Relaxed surfaces of BiTeIn2 (I41/amd)

Miller indices refer to the conventional cell with roughly a = 6.2 Å, c = 12.4 Å. A slab's termination, or an adsorbate's site, needn't be the most stable one. Unless it was free, the lattice is the bulk crystal's, which may come from another functional.

A (100) slab (8 Bi, 16 In and 8 Te atoms), relaxed in r2SCAN+rVV10 with the first 16 atoms held:
32
Lattice="6.2091 0 0 0 12.3481 0 0 0 23.7736" pbc="T T F"
In 0 0.022 10.335
Te 3.105 0 10.335
Te 0 3.087 10.335
In 3.105 3.065 10.335
In 0 6.152 10.335
Bi 3.105 6.174 10.335
Bi 0 9.261 10.335
In 3.105 9.283 10.335
Bi 0 0 13.439
In 0 3.109 13.439
Bi 3.105 3.087 13.439
Te 0 6.174 13.439
In 3.105 6.196 13.439
In 0 9.239 13.439
Te 3.105 9.261 13.439
In 3.105 12.326 13.439
Te 0 6.207 7.061
Te 3.105 9.228 7.061
In 0 3.137 7.331
Bi 3.105 3.108 7.27
In 3.105 6.219 7.311
In 0 9.217 7.311
Bi 0 12.327 7.27
In 3.105 12.298 7.331
In 0 6.124 16.442
In 3.105 9.311 16.442
In 0 0.045 16.463
In 3.105 3.042 16.463
Bi 3.105 6.153 16.504
Bi 0 9.282 16.504
Te 3.105 0.033 16.713
Te 0 3.054 16.713

A (101) slab (6 Bi, 12 In and 6 Te atoms), relaxed in r2SCAN+rVV10 with the first 8 atoms held:
24
Lattice="6.2091 0 0 -3.1045 6.9107 0 0 0 29.7248" pbc="T T F"
Te 0 2.727 12.777
In 3.105 2.746 12.787
In 0 5.465 14.154
Te 3.105 5.485 14.164
In 0 1.312 15.541
Bi 3.105 1.332 15.551
Bi 0 4.09 16.938
In 3.105 4.11 16.948
Te 0 5.777 7.049
In 3.105 5.756 7.482
Te 0 1.627 8.449
In 3.105 1.282 8.711
In 0 4.331 9.723
Bi 3.105 4.093 10.025
In 0 0.118 11.215
Bi 0 6.863 11.456
Te 3.105 6.868 18.287
In 0 6.872 18.379
Te 3.105 2.744 19.668
In 0 2.558 19.866
Bi 0 5.39 21.02
In 3.105 5.679 21.004
In 3.105 1.256 22.248
Bi 0 1.3 22.603

A (001) slab (6 Bi, 12 In and 6 Te atoms), relaxed in r2SCAN+rVV10 with the first 8 atoms held:
24
Lattice="6.2091 0 0 0 6.2091 0 0 0 29.9392" pbc="T T F"
Te 0 0 13.426
In 3.105 0 13.404
In 0 3.105 13.448
Bi 3.105 3.105 13.426
In 0 0 16.491
Bi 3.105 0 16.513
Te 0 3.105 16.513
In 3.105 3.105 16.535
Bi 0 0 7.057
Te 3.105 3.105 7.163
In 3.105 0 7.373
In 0 3.105 7.381
In 0 0 10.135
In 3.105 3.105 10.209
Te 3.105 0 10.384
Bi 0 3.105 10.442
Bi 0 0 19.497
Te 3.105 3.105 19.555
In 3.105 0 19.73
In 0 3.105 19.804
In 0 0 22.558
In 3.105 3.105 22.566
Te 3.105 0 22.776
Bi 0 3.105 22.882

A (310) slab (12 Bi, 24 In and 12 Te atoms), relaxed in r2SCAN+rVV10 with the first 16 atoms held:
48
Lattice="11.5974 0 0 -5.0237 10.4529 0 0 0 25.2591" pbc="T T F"
In 10.778 0.541 11.157
Te 0.812 3.136 11.157
In 2.444 5.73 11.157
Bi 4.099 8.362 11.157
In 3.294 1.549 12.139
Bi 4.949 4.181 12.139
In 6.604 6.813 12.139
Te -3.362 9.408 12.139
Te 5.799 0 13.12
In 7.43 2.595 13.12
Bi -2.512 5.226 13.12
In -0.857 7.858 13.12
Bi 9.935 1.045 14.102
In -0.007 3.677 14.102
Te 1.625 6.272 14.102
In 3.256 8.866 14.102
Te 2.45 9.32 7.039
Bi -0.785 4.245 7.184
In 9.263 1.458 7.349
In 1.058 6.709 7.523
Te 3.514 5.178 7.857
In 1.545 2.735 8.279
In 4.804 7.87 8.266
Bi -4.923 10.328 8.265
Te 7.421 6.2 9.108
Bi 4.061 1.106 9.195
In 5.726 3.725 9.326
In -2.581 8.841 9.369
In 1.607 9.918 9.87
In -1.752 4.701 10.001
Te 8.249 2.096 10.128
Bi -0.106 7.318 10.252
Bi 2.543 2.09 15.007
Te 5.786 7.312 15.131
In 4.189 4.707 15.258
In -4.193 9.942 15.389
In 5.019 0.566 15.89
In 8.309 5.683 15.933
Bi -1.623 8.302 16.064
Te 6.614 3.207 16.152
In 9.23 1.538 16.993
In 0.892 6.673 16.98
Bi 2.336 9.533 16.994
Te -1.077 4.229 17.402
In 1.379 2.698 17.736
In 4.772 7.95 17.91
Bi 3.222 5.162 18.075
Te -0.013 0.087 18.22

A (301) slab (12 Bi, 24 In and 12 Te atoms), relaxed in r2SCAN+rVV10 with the first 20 atoms held:
48
Lattice="6.2091 0 0 -3.1045 18.7806 0 0 0 26.2042" pbc="T T F"
In 0 11.687 10.809
Te 3.105 11.665 10.806
Te 0 14.71 11.316
In 3.105 14.688 11.312
In 0 17.732 11.823
Bi 3.105 17.754 11.826
In 0 2.04 12.34
Bi 3.105 2.018 12.337
Te 0 5.063 12.847
In 3.105 5.084 12.851
In 0 8.086 13.354
Te 3.105 8.107 13.357
In 3.105 11.13 13.864
Bi 0 11.152 13.868
In 0 14.218 14.382
Bi 3.105 14.196 14.378
Te 0 17.241 14.888
In 3.105 17.263 14.892
Te 0 1.505 15.398
In 3.105 1.483 15.395
Te 3.101 9.237 7.021
In 0.001 9.471 7.458
In 3.101 12.109 7.829
Bi -0.004 12.447 7.829
Bi 3.103 15.297 8.311
In -0.002 15.437 8.428
Te -0.002 18.401 8.534
In 3.108 18.304 8.854
Te -0.002 2.499 9.09
In 3.102 2.485 9.352
Bi 3.105 5.525 9.85
In 0.001 5.44 9.928
In 3.098 8.627 9.926
Bi -0.003 8.581 10.369
Bi 3.108 4.589 15.835
In 0.007 4.543 16.278
In 3.103 7.73 16.276
Bi -0.001 7.645 16.354
In 0.002 10.685 16.852
Te 3.106 10.671 17.114
In 3.101 13.646 17.35
Te 0.002 13.55 17.671
In 0.002 16.513 17.777
Bi 3.107 16.653 17.893
Bi 3.109 0.723 18.376
In 0.003 1.061 18.375
In 3.103 3.699 18.747
Te 0.003 3.933 19.184

A (101) slab (6 Bi, 12 In and 6 Te atoms), relaxed in r2SCAN+rVV10 with the first 8 atoms held:
24
Lattice="6.2091 0 0 -3.1045 6.9107 0 0 0 29.7149" pbc="T T F"
Bi 0 6.879 12.777
In 3.105 6.899 12.787
Te 0 2.727 14.164
In 3.105 2.746 14.174
In 0 5.465 15.541
Te 3.105 5.485 15.551
In 0 1.312 16.928
Bi 3.105 1.332 16.938
Bi 3.105 2.843 7.092
In 0 2.911 7.423
Te 0 5.702 8.501
In 3.105 5.338 8.729
In 3.105 1.494 9.812
Te 0 1.284 9.971
In 0 4.187 11.219
Bi 3.105 4.084 11.47
Bi 0 4.128 18.245
In 3.105 4.024 18.496
Te 0 0.017 19.744
In 0 6.718 19.902
In 0 2.873 20.986
Te 3.105 2.509 21.214
In 3.105 5.301 22.292
Bi 0 5.369 22.623

A (301) slab (12 Bi, 24 In and 12 Te atoms), relaxed in r2SCAN+rVV10 with the first 20 atoms held:
48
Lattice="6.2091 0 0 -3.1045 18.7806 0 0 0 26.197" pbc="T T F"
In 0 5.554 10.798
Bi 3.105 5.576 10.802
Bi 0 8.62 11.312
In 3.105 8.642 11.316
In 0 11.687 11.826
Te 3.105 11.665 11.823
Te 0 14.71 12.333
In 3.105 14.688 12.329
In 0 17.732 12.84
Bi 3.105 17.754 12.843
In 0 2.04 13.357
Bi 3.105 2.018 13.354
Te 0 5.063 13.864
In 3.105 5.084 13.868
In 0 8.086 14.371
Te 3.105 8.107 14.374
In 3.105 11.13 14.881
Bi 0 11.152 14.885
In 0 14.218 15.398
Bi 3.105 14.196 15.395
Bi 3.088 3.206 7.105
In -0.018 3.347 7.412
Te -0.017 6.33 7.55
In 3.092 6.108 7.845
Te 3.088 9.141 8.048
In -0.016 9.174 8.345
In 3.088 12.047 8.847
Bi -0.017 12.193 8.814
Bi 3.092 15.126 9.301
In -0.014 15.285 9.395
Te -0.011 18.306 9.522
In 3.094 18.159 9.88
In 3.093 2.493 10.073
Te -0.011 2.45 10.303
Te 0.011 17.323 15.894
In 3.116 17.279 16.124
In 3.115 1.613 16.317
Te 0.011 1.466 16.675
In 0.014 4.487 16.802
Bi 3.117 4.646 16.896
Bi 0.017 7.579 17.383
In 3.121 7.726 17.35
In 0.016 10.598 17.852
Te 3.121 10.632 18.149
In 3.117 13.664 18.352
Te 0.017 13.443 18.647
In 0.018 16.425 18.785
Bi 3.121 16.566 19.092

A (312) slab (12 Bi, 24 In and 12 Te atoms), relaxed in r2SCAN+rVV10 with the first 16 atoms held:
48
Lattice="7.576 0 0 -2.6016 16.7911 0 0 0 24.7579" pbc="T T F"
Bi 5.032 0.754 10.972
Bi 6.275 4.952 10.972
Te -0.057 9.149 10.972
Te 1.186 13.347 10.972
In -0.011 2.29 11.915
In 1.233 6.487 11.915
In 2.441 10.663 11.901
In 3.684 14.861 11.901
Te 2.487 3.804 12.843
Te 3.731 8.001 12.843
Bi 4.974 12.199 12.843
Bi -1.358 16.397 12.843
In 3.777 1.142 13.786
In 4.985 5.318 13.772
In -1.347 9.515 13.772
In -0.068 13.735 13.786
Te 5.134 3.247 6.941
Te 6.362 7.358 6.963
Bi 2.581 10.733 7.038
Bi 1.238 15.858 7.09
In 6.015 0.768 8.142
In -0.325 4.757 8.12
In 2.31 13.423 8.219
In 0.932 8.653 8.285
Te 5.014 14.455 8.92
Te 1.085 1.934 9.008
Bi 2.319 6.084 9.139
In 5.038 7.318 9.543
Bi 4.154 10.149 9.469
In 3.8 3.377 9.617
In -0.118 16.226 9.731
In -1.354 12.157 10.125
Bi 0.006 6.815 14.666
Bi 1.262 11.054 14.727
Te 6.235 2.63 14.817
Te 2.357 15.29 14.9
In 1.32 4.069 15.511
In 2.619 8.39 15.508
In 3.777 12.637 15.543
In 4.986 16.654 15.502
Bi 2.378 1.428 16.509
Bi 3.652 5.748 16.518
Te 4.867 10.04 16.743
Te -1.879 14.207 17.069
In 6.121 7.388 17.353
In -0.198 11.688 17.443
In 4.86 3.029 17.538
In 0.96 15.436 17.699

A (312) slab (12 Bi, 24 In and 12 Te atoms), relaxed in r2SCAN+rVV10 with the first 20 atoms held:
48
Lattice="7.576 0 0 -2.6016 16.7911 0 0 0 25.6868" pbc="T T F"
Bi 5.032 0.754 10.972
Bi 6.275 4.952 10.972
Te -0.057 9.149 10.972
Te 1.186 13.347 10.972
In -0.011 2.29 11.915
In 1.233 6.487 11.915
In 2.441 10.663 11.901
In 3.684 14.861 11.901
Te 2.487 3.804 12.843
Te 3.731 8.001 12.843
Bi 4.974 12.199 12.843
Bi -1.358 16.397 12.843
In 3.777 1.142 13.786
In 4.985 5.318 13.772
In -1.347 9.515 13.772
In -0.068 13.735 13.786
Te 6.275 2.656 14.715
Bi -0.057 6.853 14.715
Bi 1.186 11.051 14.715
Te 2.43 15.249 14.715
Te -1.045 7.603 7.071
Bi 1.419 15.629 7.197
In 0.031 5.02 8.227
In 6.422 0.024 8.434
In 1.288 8.571 8.373
In 2.689 13.246 8.402
Te -2.198 14.381 8.674
Te 1.13 1.817 8.951
Bi 3.582 10.398 9.07
Bi 2.697 6.078 9.244
In 5.21 7.676 9.698
In -0.02 16.109 9.83
In -1.356 11.858 10.132
In 3.63 3.342 10.156
In 2.588 8.463 15.53
In 4.973 16.738 15.555
In 3.636 12.487 15.857
In 1.008 4.129 15.989
Bi 3.521 5.727 16.443
Bi 2.636 1.407 16.617
Te 5.088 9.988 16.736
Te -1.762 14.215 17.013
In 4.93 3.234 17.313
In -0.204 11.781 17.252
In 0.928 15.35 17.285
In 6.187 6.785 17.46
Bi 2.197 12.967 18.489
Te -0.313 4.202 18.615

A (211) slab (8 Bi, 16 In and 8 Te atoms), relaxed in r2SCAN+rVV10 with the first 12 atoms held:
32
Lattice="7.576 0 0 -0.0572 11.5973 0 0 0 24.6289" pbc="T T F"
In 7.529 4.956 10.616
Bi 3.731 10.766 10.621
In 6.322 0.837 11.303
Bi 2.487 6.623 11.299
Te 1.244 2.481 11.976
In 5.021 8.291 11.981
In 3.741 4.125 12.648
Te 7.519 9.935 12.653
Bi 6.275 5.792 13.33
In 2.441 11.579 13.326
Bi 5.032 1.65 14.008
In 1.233 7.46 14.012
Te 2.891 8.346 6.982
In 6.651 2.465 7.366
Bi 1.413 4.303 7.999
In 5.076 9.727 8.18
In 3.788 6.05 8.649
Bi 7.516 11.426 8.64
Te 6.413 7.346 9.167
In 2.432 1.826 9.374
In 1.445 8.94 9.507
Te 5.088 3.31 9.833
Te 3.675 9.105 14.796
In 7.318 3.476 15.122
In 6.331 10.59 15.255
Te 2.349 5.07 15.462
Bi 1.246 0.99 15.989
In 4.974 6.366 15.98
In 3.686 2.689 16.449
Bi 7.35 8.113 16.63
In 2.111 9.95 17.263
Te 5.872 4.07 17.646

A (213) slab (20 Bi, 40 In and 20 Te atoms), relaxed in r2SCAN+rVV10 with the first 28 atoms held:
80
Lattice="13.8839 0 0 -2.7768 14.8953 0 0 0 25.982" pbc="T T F"
Te 0 6.441 11.258
In 6.942 6.423 11.271
Te -1.388 13.889 11.258
In 5.554 13.871 11.271
Bi 2.777 3.106 11.834
In 9.719 3.088 11.846
In 8.33 10.535 11.846
Bi 1.388 10.554 11.834
Bi 4.165 7.218 12.409
In 11.107 7.236 12.397
Bi 2.777 14.666 12.409
In 9.719 14.684 12.397
In 0 3.901 12.973
Te 6.942 3.882 12.985
In -1.388 11.348 12.973
Te 5.554 11.33 12.985
In 2.777 0.528 13.573
Te 9.719 0.547 13.56
In 1.388 7.976 13.573
Te 8.33 7.994 13.56
In 4.165 4.641 14.148
Bi 11.107 4.659 14.136
In 2.777 12.088 14.148
Bi 9.719 12.106 14.136
Bi 0 1.323 14.711
In 6.942 1.341 14.699
Bi -1.388 8.771 14.711
In 5.554 8.789 14.699
Bi 0.128 1.461 7.046
In 4.176 14.832 7.201
Bi 0.651 4.432 7.29
Bi -0.239 11.572 7.615
In 8.116 4.09 7.852
In 6.814 11.563 7.941
Te 2.558 7.966 8.303
In 9.651 8.294 8.25
Te 4.275 0.792 8.479
In 11.442 1.002 8.503
Te 4.09 12.266 8.967
Te 5.485 4.932 9.092
In 11.263 12.199 9.167
In 12.464 4.846 9.262
In 0.207 9.264 9.429
Bi 8.596 1.446 9.514
In 1.545 1.466 9.609
In 2.442 5.336 9.626
Bi 6.903 9.028 9.716
In 1.25 13.039 9.771
Bi 8.577 13.249 9.848
Bi 9.76 5.678 10.026
In 3.965 9.56 10.382
Te 11.155 9.619 10.614
In 5.576 2.428 10.65
Te 12.507 2.365 10.854
In 6.965 12.934 15.272
Te 0.02 12.977 15.264
Te 1.457 5.361 15.439
In 8.481 5.751 15.52
Te 4.238 2.137 15.806
In 11.338 2.168 16.235
Te 2.534 9.614 16.197
In 9.733 9.68 16.199
Bi 5.596 6.156 16.301
In 12.261 6.11 16.458
In -0.216 10.488 16.692
Bi 8.462 2.885 16.811
Bi 6.818 10.409 16.842
Bi 3.911 13.126 16.942
In -2.473 13.884 16.887
In 1.135 2.821 17.063
In 1.359 14.589 17.436
Te 8.477 14.429 17.581
In 2.874 6.937 17.706
Te 9.821 7.176 17.681
In 8.49 0.235 18.036
In 5.652 3.644 18.116
Te 11.398 11.243 18.215
Te 12.599 3.892 18.289
In 4.218 10.473 18.694
Bi 1.778 0.611 18.931
